Relaxed structures: amorphous Ge35As33Se32

A learned potential made each cell by melting and quenching, and DFT then relaxed it at 0 K.

A cell of the glass, with its volume free (As32Ge34Se31), relaxed in r2SCAN+rVV10:
97
Lattice="13.5749 0 0 0 13.5749 0 0 0 13.5749" pbc="T T T"
As 4.565 12.881 0.096
As 9.89 7.123 0.177
Se 4.663 9.809 0.268
Ge 1.587 1.752 0.405
Ge 9.091 12.396 0.448
As 13.216 6.094 0.512
As 2.901 3.8 0.735
Ge 5.979 1.222 0.837
As 8.42 1.224 0.951
Se 12.864 1.846 1.029
Ge 13.482 12.387 1.002
As 2.53 13.306 1.466
Se 3.693 6.736 1.596
As 7.847 7.432 1.609
As 0.707 9.864 1.731
Ge 11.852 9.929 1.888
Ge 5.254 8.502 2.232
As 11.212 12.256 2.207
Se 7.73 11.114 2.304
Ge 7.203 5.12 2.356
Se 11.05 4.282 2.624
As 1.659 3.949 2.846
As 0.647 6.227 2.76
Se 5.405 2.202 2.951
Ge 8.714 9.063 3.202
Ge 3.833 0.472 3.441
Ge 13.507 1.517 3.505
Se 10.992 8.549 3.639
Se 13.27 12.534 3.598
Ge 8.962 3.913 3.7
As 4.883 11.843 3.761
As 5.582 5.953 4.029
As 12.252 5.625 4.238
Ge 3.393 4.872 4.303
Se 8.955 1.6 4.353
As 3.924 8.854 4.827
As 2.751 11.063 4.893
Ge 11.295 1.71 5.019
Se 7.709 8.489 5.306
Se 2.652 1.055 5.482
Ge 2.498 6.965 5.525
Se 0.102 4.16 5.596
Se 8.949 5.187 5.726
Se 0.309 7.97 5.893
As 6.034 12.515 5.86
Ge 3.785 3.09 6.014
Se 10.729 11.213 6.018
Ge 6.579 5 6.078
Se 6.077 2.701 6.519
Ge 6.689 10.247 6.562
Ge 11.217 13.448 6.771
Ge 11.656 3.527 6.89
As 3.882 11.812 7.027
As 4.487 9.371 7.19
As 0.696 9.81 7.42
Se 10.642 7.708 7.614
Ge 3.316 6.078 7.712
Ge 11.725 9.857 7.693
As 5.79 6.461 7.949
Se 2.724 3.74 8.055
As 13.336 13.501 8.069
Se 9.4 0.734 8.152
Ge 12.461 5.844 8.228
Se 12.902 2.196 8.778
Ge 8.317 7.935 8.787
Se 7.655 10.325 8.79
Se 8.411 4.239 9.15
Ge 1.514 8.816 9.641
Se 2.02 6.514 9.668
Se 4.96 1.115 9.785
Se 10.982 10.711 9.834
Ge 6.194 4.913 9.874
Ge 10.591 2.108 9.958
As 2.429 11.905 10.095
Ge 9.07 12.511 10.079
Se 3.583 9.842 10.324
Ge 12.61 12.46 10.254
Ge 4.202 3.361 10.548
Se 11.993 5.346 10.612
Ge 9.65 5.203 10.948
As 8.677 7.407 11.429
As 13.387 9.132 11.363
Ge 3.6 0.059 11.453
Se 11.136 0.208 11.566
Se 1.554 1.338 11.623
As 6.43 6.53 11.849
As 0.63 11.431 11.81
As 8.197 1.888 12.088
Se 7.286 12.081 12.268
As 5.889 2.818 12.569
As 1.532 5.134 12.771
As 3.001 7.22 12.917
As 9.415 3.875 13.002
Ge 7.115 4.715 13.439
Ge 0.804 8.268 13.469
Se 10.534 9.415 13.493
Ge 7.073 9.883 13.479

A cell of the glass, with its volume free (As34Ge36Se33), relaxed in r2SCAN+rVV10:
103
Lattice="13.8325 0 0 0 13.8325 0 0 0 13.8325" pbc="T T T"
Se 5.258 2.288 0.021
Ge 0.754 4.049 0.706
As 9.582 7.377 0.738
As 6.468 6.164 0.844
Se 12.941 1.054 0.93
As 8.134 2.873 1.124
Ge 8.135 11.547 1.109
Se 6.623 9.559 1.424
Ge 4.157 12.624 1.43
As 10.486 3.588 1.498
Ge 4.158 5.726 1.534
Se 6.457 13.408 1.507
Se 13.18 5.881 1.911
Ge 13.626 8.518 1.985
Se 0.763 11.418 1.98
Ge 3.488 8.145 2.103
Ge 0.575 13.786 2.423
As 2.959 0.709 2.52
As 7.412 4.725 2.617
As 9.759 5.725 2.599
Ge 4.596 10.385 2.565
Se 9.7 0.253 3.177
Se 11.609 8.993 3.373
Se 4.121 4.373 3.526
Ge 10.334 2.516 3.716
Ge 7.746 9.201 3.708
As 1.849 3.602 3.818
Se 1.709 8.084 3.823
Ge 0.639 5.86 3.94
Se 6.085 7.379 3.943
As 13.209 0.164 4.603
As 3.316 13.276 4.632
As 5.858 10.726 4.73
As 12.558 2.578 4.805
Se 5.141 0.822 5.362
As 8.53 3.055 5.365
Ge 9.058 13.431 5.363
As 9.449 6.781 5.605
Ge 12.287 8.686 5.615
Ge 1.47 0.607 5.803
Se 13.097 6.371 5.816
Ge 6.642 12.835 5.765
Se 0.159 10.47 5.949
As 10.566 11.573 5.87
Se 2.086 2.928 6.119
Ge 7.023 6.969 6.063
As 4.354 9.689 6.416
As 8.843 10.064 6.736
Ge 9.463 4.723 6.908
As 9.412 1.431 6.958
Se 6.021 4.866 6.958
As 11.874 1.984 7.108
Se 2.611 6.171 7.126
As 10.459 8.295 7.36
As 6.06 8.507 7.732
As 11.444 12.797 7.781
As 11.573 4.24 8.014
Ge 13.649 11.734 7.964
Se 1.307 13.637 8.043
Ge 1.781 8.285 8.1
Ge 4.665 6.511 8.16
As 6.358 12.547 8.189
As 4.151 11.399 8.259
Ge 7.806 4.836 8.781
As 8.023 10.895 8.926
Se 13.465 7.195 9.083
Se 0.802 3.586 9.338
As 8.151 7.141 9.615
Ge 9.798 12.548 9.574
Se 6.725 1.51 9.949
Ge 9.147 1.315 10.069
As 4.827 9.793 10.123
Se 0.615 10.893 10.078
As 10.597 3.571 10.183
Se 10.727 9.673 10.243
As 4.268 3.986 10.302
As 2.86 8.314 10.459
Ge 12.973 9.057 10.507
As 10.165 6.068 10.618
Ge 4.434 6.41 10.581
Ge 6.685 3.776 10.786
Ge 0.935 5.638 10.782
Se 12.561 0.611 10.993
Ge 0.195 2.462 11.292
Se 6.565 7.174 11.486
Ge 9.744 12.524 12.067
Se 2.056 1.533 12.414
Se 13.124 4.368 12.487
Se 7.842 11.171 12.462
Se 9.076 0.948 12.632
Ge 3.611 3.358 12.558
Ge 6.38 0.309 12.655
Se 13.081 8.35 12.745
Ge 4.751 10.13 12.768
Ge 10.732 9.224 12.854
Se 3.523 12.356 12.937
As 9.789 5.521 12.995
Ge 13.384 13.236 13.005
Ge 7.534 4.497 13.134
Ge 1.2 11.081 13.371
As 2.633 5.408 13.493
Se 11.369 11.734 13.621
Se 2.709 8.771 13.733

A cell of the glass, with its volume free (As32Ge34Se31), relaxed in r2SCAN+rVV10:
97
Lattice="13.6033 0 0 0 13.6033 0 0 0 13.6033" pbc="T T T"
Se 12.663 12.695 0.115
As 10.887 9.81 0.24
As 9.683 7.626 0.565
Ge 4.514 12.981 0.794
As 11.33 5.68 0.971
Ge 4.551 4.733 1.136
As 5.466 10.742 1.213
As 9.491 11.636 1.235
As 5.706 6.942 1.326
Ge 0.137 8.252 1.281
Se 2.231 12.737 1.391
Se 2.455 8.647 1.614
Ge 1.752 1.457 1.776
As 5.446 1.389 1.86
As 8.052 3.987 2.197
As 12.297 9.976 2.232
As 11.513 1.931 2.466
As 0.077 3.034 2.711
As 12.797 6.471 2.735
Ge 10.39 4.197 2.812
As 9.149 7.952 2.903
Ge 8.569 10.41 3.115
Ge 7.225 6.091 3.183
As 8.421 0.56 3.39
Se 3.452 1.912 3.434
As 6.181 10.881 3.536
Ge 4.076 4.369 3.555
Se 13.532 12.708 3.675
Ge 2.5 7.842 3.842
Se 1.948 5.493 3.884
As 11.455 8.25 3.867
As 7.399 2.716 4.189
As 6.305 13.261 4.203
Se 4.696 8.109 4.554
Ge 12.045 0.696 4.666
Se 10.06 10.886 4.944
As 10.296 5.267 5.067
Se 3.395 11.718 5.143
Ge 13.484 2.605 5.194
Ge 9.862 13.263 5.176
Se 0.845 8.967 5.273
Ge 1.066 11.432 5.375
As 6.849 5.805 5.664
Ge 5.056 4.008 5.917
As 8.466 3.964 6.043
Ge 12.066 4.215 6.349
Ge 3.98 9.628 6.449
Se 6.687 10.081 6.532
Ge 6.85 12.592 6.558
Se 1.606 2.5 6.837
Se 13.377 6.139 6.78
Se 8.924 13.53 7.321
Se 0.009 12.087 7.376
Ge 1.511 4.787 7.638
Se 3.691 5.699 7.557
As 10.281 8.798 7.867
Se 5.256 13.446 8.069
Ge 5.989 2.228 8.233
Se 11.41 3.167 8.444
Ge 7.873 9.179 8.463
Ge 2.083 11.511 8.691
Se 8.687 5.758 8.936
As 10.405 10.91 9.198
As 6.379 7.416 9.308
Se 1.085 9.185 9.346
Se 4.568 9.325 9.481
Se 3.825 2.47 9.646
Se 7.936 1.912 9.731
Ge 0.094 2.28 9.734
Ge 11.106 5.417 9.85
As 7.996 11.155 9.902
Se 0.952 4.771 9.96
Ge 3.591 5.077 10.218
As 10.706 8.719 10.311
Se 11.491 13.598 10.471
Ge 8.197 4.075 10.553
Ge 2.845 7.816 10.617
Se 1.649 12.734 10.81
Ge 12.945 9.572 10.99
Ge 13.079 12.112 11.478
As 6.103 4.751 11.566
Ge 6.483 8.159 11.688
Se 10.197 4.124 11.812
Ge 3.998 1.706 11.91
As 4.338 9.383 11.945
As 8.263 9.813 11.921
As 4.751 12.994 11.927
As 7.201 13.4 12.002
Se 13.334 2.743 12.359
Se 0.035 7.773 12.522
Ge 11.343 1.007 12.801
As 7.257 6.31 13.078
Ge 2.01 2.545 13.17
Ge 5.599 2.994 13.265
Se 2.508 4.943 13.405
Ge 7.436 11.459 13.533
Se 7.613 1.629 13.553

A cell of the glass, with its volume free (As34Ge36Se33), relaxed in r2SCAN+rVV10:
103
Lattice="13.9644 0 0 0 13.9644 0 0 0 13.9644" pbc="T T T"
Ge 7.65 3.052 0.119
Ge 10.782 4.127 0.252
Se 13 4.941 0.335
As 7.195 12.707 0.285
As 0.716 13.953 0.251
As 8.533 8.806 0.4
As 2.613 9.215 0.827
As 5.602 10.878 0.828
Se 4.525 5.362 1.057
Se 4.6 1.683 1.402
As 0.525 7.956 1.376
As 8.511 6.608 1.562
Ge 13.131 9.96 1.755
Ge 6.033 13.907 2.119
Se 7.738 10.251 2.156
As 1.903 13.145 2.235
Ge 8.092 3.148 2.544
Ge 6.217 6.305 2.472
Se 10.447 3.597 2.614
Se 0.893 3.156 2.774
Se 11.307 9.158 3.038
Se 4.87 8.187 3.101
Ge 0.406 11.47 3.255
Se 7.972 0.814 3.455
As 4.738 12.399 3.584
Ge 0.867 0.947 3.652
As 12.484 0.41 3.917
Ge 0.938 7.842 3.932
As 6.82 4.535 4.174
As 10.723 11.204 4.21
As 2.659 6.158 4.423
As 5.019 2.895 4.479
Se 2 10.027 4.47
As 6.8 11.512 4.61
Ge 1.061 4.324 4.872
Se 8.013 7.831 4.956
Ge 6.037 9.151 5.007
As 12.87 12.228 5.021
Se 2.44 0.803 5.411
Ge 6.523 1.158 5.458
Se 12.882 5.064 5.701
Ge 13.135 7.443 5.745
As 5.307 13.012 5.907
Ge 11.934 1.815 6.017
Se 9.981 0.059 6.181
Ge 6.968 6.071 6.4
Ge 10.492 10.092 6.448
Ge 4.044 4.042 6.458
Se 10.873 7.729 6.518
As 1.821 2.754 6.658
Se 9.018 4.771 6.901
Ge 3.054 6.411 6.907
Ge 4.685 8.404 6.977
Ge 1.438 10.601 7.045
Se 8.294 10.825 7.134
As 8.256 1.519 7.298
Se 0.883 8.125 7.441
Se 13.149 0.6 7.885
Se 3.723 10.37 7.936
As 11.96 10.883 8.242
Ge 11.224 13.242 8.199
Se 5.485 3.321 8.275
Se 6.442 7.657 8.547
Se 7.459 13.837 8.843
Ge 7.944 9.525 9.09
Se 11.35 3.323 9.232
Ge 9.363 4.617 9.218
Se 3.063 0.618 9.253
As 1.548 4.17 9.383
Ge 3.673 2.889 9.739
Ge 10.311 10.029 9.881
Ge 9.566 13.683 9.996
Ge 0.718 8.107 10.059
As 2.542 6.268 10.247
Se 12.835 6.433 10.201
Se 8.978 6.688 10.315
Se 8.06 3.16 10.653
Ge 11.004 7.831 10.831
As 5.144 12.448 10.84
Se 13.798 12.822 10.786
Ge 10.16 2.011 10.88
Ge 1.441 0.66 10.986
Ge 7.105 10.846 11.053
As 0.576 3.015 11.347
As 9.433 11.735 11.52
As 4.454 3.736 11.91
Se 5.074 7.869 11.96
As 6.64 13.948 12.152
As 2.044 10.224 12.516
As 1.841 5.911 12.594
As 3.812 11.922 12.877
As 2.801 0.259 12.981
Ge 13.322 6.997 13.01
Ge 6.55 9.401 13.012
Ge 0.278 11.909 12.983
As 11.229 1.945 13.111
As 2.313 3.543 13.086
Ge 5.596 1.971 13.178
Se 10.964 7.75 13.178
As 8.686 5.219 13.406
Ge 3.631 7.169 13.723
Se 12.188 11.071 13.838
Se 9.18 1.099 13.951

A cell of the glass, with its volume free (As32Ge34Se31), relaxed in r2SCAN+rVV10:
97
Lattice="13.5709 0 0 0 13.5709 0 0 0 13.5709" pbc="T T T"
Ge 4.723 9.527 0.233
Ge 5.426 5.494 0.259
Ge 1.47 9.401 0.318
As 9.586 9.308 0.412
Se 1.842 11.756 0.352
Se 1.577 2.079 0.456
Ge 11.641 10.647 0.536
Se 7.31 4.181 0.704
Se 8.914 0.06 0.889
As 4.877 1.026 0.899
Se 3.963 5.973 2.087
Ge 6.187 2.698 2.197
As 8.387 10.408 2.254
As 1.5 8.326 2.567
Ge 2.544 12.077 2.618
Se 12.083 0.409 2.738
Se 4.97 11.843 2.727
Ge 1.926 2.662 2.778
As 12.592 8.287 2.827
As 12.418 10.759 2.85
Se 9.824 3.676 2.853
Ge 4.686 9.391 2.923
Ge 4.169 3.8 3.105
As 0.141 4.291 3.17
Ge 7.801 13.344 3.184
Ge 11.85 2.671 3.552
As 7.043 8.886 3.736
Ge 8.089 2.192 3.768
Ge 10.21 10.687 3.925
As 2.219 0.587 4.102
As 6.943 6.428 4.13
As 1.661 10.258 4.111
Ge 13.417 0.18 4.737
As 9.492 12.753 4.998
As 3.863 9.84 5.244
Ge 12.425 8.049 5.278
As 0.683 5.047 5.419
As 4.991 4.125 5.451
As 8.784 5.638 5.59
Se 11.942 5.749 5.57
As 3.115 7.539 5.606
Ge 7.43 3.508 5.768
Se 10.357 9.148 5.762
Se 5.502 13.343 5.759
Se 12.116 1.977 5.899
Ge 5.327 6.546 6.062
As 6.942 9.436 6.108
Ge 7.476 11.812 6.192
As 1.9 1.908 6.42
As 0.175 11.949 6.366
Ge 3.867 2.93 7.29
Ge 0.163 3.451 7.323
Se 0.02 8.678 7.33
As 5.626 1.204 7.711
As 8.536 7.007 7.68
As 1.798 13.36 7.725
Ge 9.501 0.467 7.922
As 2.19 7.712 7.911
As 7.613 2.535 8.013
Ge 12.001 12.787 8.068
As 6.365 5.878 8.241
As 3.12 10.015 8.411
Se 7.936 12.182 8.486
Se 3.267 4.679 8.617
Se 10.629 3.55 8.693
As 5.561 9.601 8.77
Se 0.191 0.415 9.402
Ge 9.846 5.643 9.387
Se 11.735 10.773 9.439
As 5.143 7.377 9.826
Ge 5.17 0.127 9.929
Se 8.634 9.038 10.306
Se 9.837 0.627 10.478
Ge 11.936 2.36 10.505
Se 11.672 6.846 10.497
Ge 5.064 11.259 10.57
Se 0.83 3.762 10.711
As 2.661 10.586 10.841
Se 3.181 1.101 10.919
Ge 0.68 6.259 10.912
Ge 10.646 12.042 11.113
Ge 7.196 7.366 11.17
Se 6.779 1.49 11.281
Se 8.341 5.26 11.255
Se 4.303 4.702 11.887
Ge 8.785 10.657 12.07
As 3.01 8.478 12.175
Ge 4.642 2.335 12.337
As 6.443 11.281 12.611
Se 12.916 9.091 12.815
Se 11.302 3.418 12.887
Ge 11.206 6.091 12.908
Ge 0.135 3.696 12.975
Se 11.99 12.702 12.955
Ge 6.832 0.038 13.343
Se 0.263 6.013 13.482
Se 6.562 7.653 13.537

A cell of the glass, with its volume free (As34Ge36Se33), relaxed in r2SCAN+rVV10:
103
Lattice="14.04 0 0 0 14.04 0 0 0 14.04" pbc="T T T"
Se 9.409 5.633 0.222
As 4.842 2.259 0.358
Ge 0.638 13.7 0.451
Se 11.177 9.856 0.624
As 5.674 5.81 0.795
Ge 5.347 9.435 0.938
Se 0.913 11.407 1.046
Se 2.024 4.509 1.095
As 3.886 7.462 1.203
As 7.776 9.242 1.186
Se 11.74 3.241 1.282
Se 13.085 6.901 1.97
Ge 3.052 2.575 2.083
Se 11.784 13.387 2.296
As 8.158 2.405 2.429
Ge 8.682 4.829 2.433
Se 4.809 11.186 2.429
Ge 1.262 0.941 2.526
Ge 11.649 8.684 2.682
Ge 11.556 1.599 3.023
Ge 12.165 4.962 2.965
As 6.563 5.842 3.064
Ge 7.57 8.089 3.334
Se 8.861 11.556 3.369
As 3.841 7.34 3.665
As 2.573 13.595 4.012
Ge 13.671 1.943 4.101
Ge 9.851 7.725 4.086
As 1.621 8.397 4.114
As 12.892 10.325 4.058
Ge 6.384 2.607 4.213
As 4.039 3.366 4.19
Ge 4.646 9.604 4.21
Ge 11.083 12.01 4.156
Se 9.617 1.833 4.307
Se 14.022 4.284 4.319
As 10.146 5.309 4.332
Se 6.443 0.257 4.535
As 2.55 10.476 5.061
As 7.448 11.448 5.293
As 6.692 9.105 5.408
Ge 0.619 12.724 5.404
As 3.147 1.46 5.493
Se 12.859 7.03 5.86
Se 13.639 0.868 6.177
Ge 1.156 7.421 6.335
As 12.498 9.388 6.349
As 4.992 0.114 6.398
As 7.33 3.507 6.354
Ge 10.105 8.796 6.377
Se 10.928 12.72 6.428
Se 2.343 5.3 6.632
Se 6.267 5.618 6.658
Ge 9.228 11.111 6.97
Se 11.194 3.716 7.256
Ge 1.887 2.782 7.505
As 2.948 10.549 7.48
Se 1.792 12.665 7.59
Ge 5.96 1.942 7.743
Ge 4.355 5.331 8.045
Se 9.433 7.343 8.164
As 1.068 9.096 8.183
As 8.056 0.746 8.698
Ge 11.02 5.597 8.708
As 4.108 3.06 8.971
Ge 8.17 12.164 9.018
As 13.155 6.71 9.068
Se 4.566 7.474 9.148
Ge 10.301 2.488 9.184
As 6.172 10.739 9.385
Se 12.769 1.417 9.626
As 0.199 4.557 9.58
Se 12.547 11.616 9.849
Ge 2.313 7.944 9.936
Se 4.854 12.621 10.083
As 10.474 4.45 10.826
Se 1.658 13.011 10.867
Se 9.541 12.102 11.019
Ge 13.387 13.53 11.033
Ge 7.54 1.337 11.066
Ge 1.504 5.963 11.115
As 12.699 3.408 11.212
As 12.271 7.651 11.245
Se 6.726 3.568 11.254
Ge 13.464 9.887 11.281
Se 7.756 7.84 11.651
As 1.867 9.664 11.71
Ge 6.777 10.043 11.693
Se 1.847 2.308 11.825
Se 3.747 5.483 11.867
Ge 6.123 13.547 11.923
Se 9.297 1.538 12.681
As 7.876 11.962 12.743
Ge 2.315 0.189 12.776
As 13.829 6.505 12.77
Se 4.673 10.085 12.791
Ge 3.165 3.656 13.229
Se 12.608 13.894 13.253
Ge 7.776 3.318 13.515
As 1.099 8.365 13.7
Ge 13.383 10.138 13.759
As 4.524 13.934 13.796
Ge 7.564 7.185 13.95
